Relaxed structures from a DFT study of a vacancy of O at the 180° domain wall on (100) in polar orthorhombic (Pca21) ZrO2

They can include metastable forms and reference structures, such as a clean host or a free molecule. Learned potentials proposed many of the starting structures, and made any amorphous part.

The defect with the wall at one place (O127Zr64), relaxed in r2SCAN+rVV10:
191
Lattice="5.0826 5.0604 0 -5.0826 5.0604 0 -0.0706 -0.079 42.0612" pbc="T T T"
Zr 0.088 4.953 0.164
Zr 0.088 10.014 0.164
O -2.789 5.816 0.612
O 2.293 5.816 0.612
O -1.247 3.429 1.269
O -1.247 8.489 1.269
O 1.294 3.617 1.374
O 1.294 8.677 1.373
O -0.457 0.779 1.966
O -0.457 5.839 1.966
Zr -2.428 4.919 2.459
Zr 2.655 4.919 2.459
Zr 0.069 2.574 2.789
Zr 0.069 7.634 2.789
O -3.096 6.666 3.269
O 1.987 6.666 3.268
O -1.176 3.957 3.874
O 3.906 3.957 3.874
O -3.722 3.937 4.018
O 1.36 3.937 4.018
O -0.591 1.584 4.563
O -0.591 6.645 4.563
Zr -2.454 2.569 5.085
Zr -2.454 7.63 5.085
Zr 0.088 4.92 5.419
Zr 0.088 9.981 5.419
O -3.138 5.912 5.934
O 1.945 5.911 5.934
O -1.177 3.544 6.485
O -1.177 8.604 6.485
O 1.365 3.551 6.66
O 1.365 8.611 6.66
O -0.601 0.852 7.194
O -0.601 5.912 7.194
Zr -2.45 4.921 7.723
Zr 2.632 4.921 7.723
Zr 0.089 2.566 8.051
Zr 0.088 7.626 8.051
O -3.144 6.633 8.579
O 1.938 6.633 8.579
O -1.175 3.94 9.114
O 3.908 3.94 9.114
O -3.715 3.937 9.298
O 1.367 3.937 9.298
O -0.604 1.572 9.827
O -0.604 6.633 9.827
Zr -2.45 2.565 10.36
Zr -2.45 7.626 10.36
Zr 0.092 4.922 10.686
Zr 0.092 9.983 10.686
O -3.145 5.916 11.219
O 1.937 5.916 11.219
O -1.172 3.549 11.746
O -1.172 8.609 11.748
O 1.37 3.55 11.934
O 1.37 8.61 11.935
O -0.604 0.856 12.463
O -0.603 5.916 12.463
Zr -2.447 4.921 12.996
Zr 2.635 4.921 12.996
Zr 0.095 2.564 13.322
Zr 0.095 7.624 13.323
O -3.142 6.631 13.855
O 1.939 6.63 13.856
O -1.169 3.936 14.381
O 3.913 3.936 14.384
O -3.71 3.937 14.571
O 1.372 3.937 14.57
O -0.6 1.568 15.099
O -0.6 6.63 15.102
Zr -2.443 2.563 15.631
Zr -2.445 7.625 15.632
Zr -4.986 4.92 15.959
Zr 0.1 4.922 15.96
O -3.139 5.913 16.49
O 1.947 5.913 16.493
O -1.164 3.549 17.014
O -1.166 8.608 17.022
O 1.378 3.546 17.202
O 1.373 8.603 17.204
O -0.592 0.85 17.742
O -0.59 5.915 17.749
Zr -2.442 4.917 18.265
Zr 2.642 4.918 18.271
Zr 0.11 2.561 18.594
Zr 0.105 7.63 18.598
O -3.121 6.627 19.127
O 1.946 6.633 19.13
O -1.162 3.931 19.643
O 3.923 3.935 19.666
O -3.706 3.946 19.832
O 1.391 3.928 19.827
O -0.579 1.587 20.386
O -0.577 6.638 20.419
Zr -2.436 2.585 20.898
Zr -2.434 7.601 20.921
Zr -4.997 4.917 21.233
Zr 0.133 4.923 21.206
O -3.134 5.881 21.749
O 1.976 5.902 21.729
O -1.173 3.636 22.29
O -1.172 8.598 22.316
O 1.371 3.52 22.44
O 1.357 8.579 22.443
O -0.597 0.865 23.02
Zr -2.476 4.917 23.527
Zr 2.587 4.937 23.528
Zr 0.089 2.589 23.851
Zr 0.068 7.647 23.85
O -3.087 6.688 24.336
O 1.969 6.689 24.351
O -1.204 3.926 24.927
O 3.874 3.935 24.934
O -3.758 3.967 25.054
O 1.335 3.966 25.06
O -0.477 1.64 25.709
O -0.506 6.671 25.662
Zr -2.475 2.562 26.146
Zr -2.479 7.619 26.142
Zr -4.993 4.907 26.468
Zr 0.094 4.899 26.464
O -2.828 5.763 26.872
O 2.265 5.765 26.872
O 1.245 3.339 27.62
O -1.295 3.662 27.618
O 1.246 8.395 27.617
O -1.294 8.713 27.616
O 0.229 5.772 28.346
O 0.23 0.703 28.363
Zr -2.687 4.905 28.764
Zr 2.4 4.902 28.763
Zr -0.111 2.56 29.089
Zr -0.109 7.622 29.09
O -2.103 6.693 29.523
O 2.979 6.694 29.522
O -3.919 3.978 30.188
O 1.163 3.98 30.185
O -1.38 3.924 30.308
O 3.703 3.924 30.308
O 0.521 1.617 30.886
O 0.522 6.674 30.884
Zr -2.665 2.574 31.381
Zr 2.417 2.574 31.381
Zr -0.116 4.92 31.712
Zr -0.115 9.982 31.713
O -1.993 5.901 32.208
O 3.09 5.901 32.208
O 1.153 3.544 32.789
O 1.153 8.604 32.789
O -1.389 3.55 32.947
O -1.389 8.611 32.947
O 0.562 0.846 33.497
O 0.562 5.907 33.496
Zr -2.657 4.923 34.013
Zr 2.426 4.923 34.013
Zr -0.113 2.571 34.346
Zr -0.113 7.631 34.346
O -1.974 6.644 34.861
O 3.108 6.644 34.861
O -3.927 3.944 35.413
O 1.155 3.945 35.413
O -1.386 3.948 35.578
O 3.696 3.948 35.578
O 0.567 1.584 36.135
O 0.567 6.644 36.135
Zr -2.653 2.571 36.646
Zr 2.43 2.571 36.646
Zr -0.11 4.921 36.981
Zr -0.11 9.981 36.981
O -1.977 5.905 37.499
O 3.106 5.905 37.499
O 1.159 3.553 38.049
O 1.159 8.613 38.049
O -1.387 3.533 38.189
O -1.387 8.594 38.189
O 0.529 0.823 38.797
O 0.529 5.883 38.797
Zr -2.633 4.917 39.275
Zr 2.45 4.917 39.275
Zr -0.136 2.572 39.606
Zr -0.136 7.632 39.606
O -2.108 6.713 40.098
O 2.975 6.712 40.098
O -3.857 3.874 40.692
O 1.225 3.874 40.692
O -1.317 4.063 40.795
O 3.766 4.063 40.795
O 0.223 1.675 41.453
O 0.223 6.735 41.453
Zr -2.651 2.538 41.901
Zr 2.432 2.538 41.901

The defect with the wall at one place (O127Zr64), relaxed in r2SCAN+rVV10:
191
Lattice="5.0826 5.0604 0 -5.0826 5.0604 0 -0.0706 -0.079 42.0612" pbc="T T T"
Zr 0.088 4.951 0.165
Zr 0.088 10.011 0.165
O -2.79 5.814 0.612
O 2.293 5.814 0.612
O -1.247 3.427 1.269
O -1.246 8.487 1.269
O 1.294 3.614 1.374
O 1.294 8.674 1.374
O -0.458 0.777 1.966
O -0.458 5.837 1.966
Zr -2.428 4.917 2.46
Zr 2.655 4.917 2.46
Zr 0.069 2.571 2.79
Zr 0.069 7.632 2.79
O -3.096 6.664 3.269
O 1.987 6.664 3.269
O -1.176 3.955 3.874
O 3.906 3.955 3.874
O -3.722 3.934 4.019
O 1.36 3.934 4.019
O -0.591 1.582 4.563
O -0.591 6.643 4.564
Zr -2.454 2.567 5.086
Zr -2.454 7.628 5.086
Zr 0.088 4.918 5.419
Zr 0.088 9.979 5.419
O -3.138 5.91 5.935
O 1.945 5.91 5.934
O -1.177 3.542 6.485
O -1.177 8.602 6.485
O 1.365 3.549 6.661
O 1.365 8.609 6.661
O -0.601 0.85 7.194
O -0.601 5.91 7.194
Zr -2.45 4.919 7.724
Zr 2.632 4.92 7.724
Zr 0.089 2.564 8.052
Zr 0.089 7.624 8.052
O -3.145 6.631 8.58
O 1.938 6.631 8.58
O -1.174 3.938 9.114
O 3.908 3.938 9.114
O -3.715 3.935 9.299
O 1.367 3.935 9.299
O -0.604 1.57 9.828
O -0.605 6.631 9.828
Zr -2.45 2.564 10.361
Zr -2.45 7.624 10.361
Zr 0.092 4.921 10.687
Zr 0.092 9.981 10.687
O -3.146 5.915 11.22
O 1.937 5.915 11.22
O -1.171 3.548 11.747
O -1.171 8.608 11.748
O 1.37 3.549 11.936
O 1.37 8.608 11.937
O -0.604 0.855 12.463
O -0.604 5.915 12.464
Zr -2.447 4.92 12.998
Zr 2.636 4.92 12.997
Zr 0.095 2.563 13.323
Zr 0.095 7.623 13.324
O -3.143 6.629 13.857
O 1.939 6.628 13.857
O -1.168 3.934 14.381
O 3.914 3.934 14.384
O -3.709 3.935 14.573
O 1.373 3.936 14.573
O -0.601 1.566 15.099
O -0.6 6.628 15.103
Zr -2.442 2.562 15.633
Zr -2.444 7.624 15.634
Zr -4.985 4.919 15.96
Zr 0.101 4.922 15.962
O -3.14 5.913 16.493
O 1.946 5.913 16.496
O -1.162 3.549 17.014
O -1.164 8.607 17.022
O 1.38 3.546 17.205
O 1.375 8.603 17.207
O -0.594 0.851 17.741
O -0.591 5.915 17.749
Zr -2.441 4.917 18.267
Zr 2.643 4.918 18.273
Zr 0.111 2.56 18.595
Zr 0.106 7.628 18.599
O -3.125 6.622 19.132
O 1.942 6.629 19.135
O -1.161 3.929 19.643
O 3.925 3.933 19.665
O -3.704 3.941 19.839
O 1.392 3.924 19.834
O -0.586 1.582 20.38
O -0.583 6.634 20.416
Zr -2.433 2.584 20.903
Zr -2.432 7.598 20.925
Zr -4.997 4.919 21.234
Zr 0.131 4.923 21.207
O 1.959 5.91 21.74
O -3.143 5.887 21.758
O -1.172 3.637 22.288
O -1.167 8.598 22.313
O 1.375 3.522 22.453
O 1.363 8.586 22.458
O -0.621 0.878 22.998
Zr -2.473 4.923 23.533
Zr 2.588 4.937 23.532
Zr 0.083 2.584 23.855
Zr 0.068 7.642 23.85
O -3.14 6.659 24.366
O 1.929 6.658 24.378
O -1.192 3.941 24.922
O 3.888 3.949 24.925
O -3.743 3.94 25.091
O 1.348 3.945 25.092
O -0.616 6.621 25.599
O -0.588 1.595 25.659
Zr -2.467 2.572 26.158
Zr -2.47 7.631 26.152
Zr -5.007 4.92 26.486
Zr 0.077 4.915 26.485
O -3.11 5.877 26.981
O 1.968 5.88 26.982
O -1.205 3.569 27.563
O -1.204 8.622 27.556
O 1.333 3.518 27.684
O 1.334 8.578 27.686
O -0.491 0.798 28.347
O -0.492 5.87 28.328
Zr -2.478 4.933 28.778
Zr 2.606 4.932 28.779
Zr 0.1 2.587 29.103
Zr 0.099 7.651 29.103
O -2.825 6.787 29.508
O 2.257 6.786 29.509
O -1.291 3.833 30.249
O 3.79 3.832 30.25
O -3.833 4.156 30.254
O 1.249 4.156 30.252
O 0.237 1.727 30.996
O 0.234 6.785 30.993
Zr -2.682 2.588 31.4
Zr 2.401 2.587 31.401
Zr -0.107 4.931 31.724
Zr -0.107 9.993 31.724
O -2.1 5.857 32.157
O 2.983 5.858 32.157
O 1.167 3.515 32.822
O 1.166 8.574 32.822
O -1.376 3.566 32.941
O -1.376 8.627 32.941
O 0.522 0.814 33.523
O 0.522 5.875 33.523
Zr -2.662 4.916 34.016
Zr 2.421 4.916 34.016
Zr -0.114 2.571 34.348
Zr -0.114 7.631 34.348
O -1.995 6.653 34.841
O 3.088 6.653 34.841
O -3.927 3.946 35.425
O 1.156 3.946 35.425
O -1.386 3.944 35.576
O 3.697 3.944 35.576
O 0.556 1.588 36.141
O 0.556 6.648 36.141
Zr -2.656 2.57 36.645
Zr 2.427 2.57 36.645
Zr -0.109 4.917 36.983
Zr -0.109 9.978 36.983
O -1.984 5.899 37.492
O 3.099 5.899 37.492
O 1.16 3.548 38.054
O 1.16 8.608 38.053
O -1.387 3.53 38.188
O -1.387 8.591 38.188
O 0.525 0.818 38.799
O 0.525 5.878 38.799
Zr -2.634 4.914 39.275
Zr 2.449 4.914 39.275
Zr -0.136 2.569 39.606
Zr -0.136 7.63 39.606
O -2.111 6.71 40.096
O 2.972 6.71 40.096
O -3.857 3.872 40.694
O 1.226 3.872 40.694
O -1.317 4.06 40.794
O 3.766 4.06 40.794
O 0.221 1.673 41.454
O 0.221 6.733 41.454
Zr -2.65 2.535 41.901
Zr 2.432 2.535 41.901
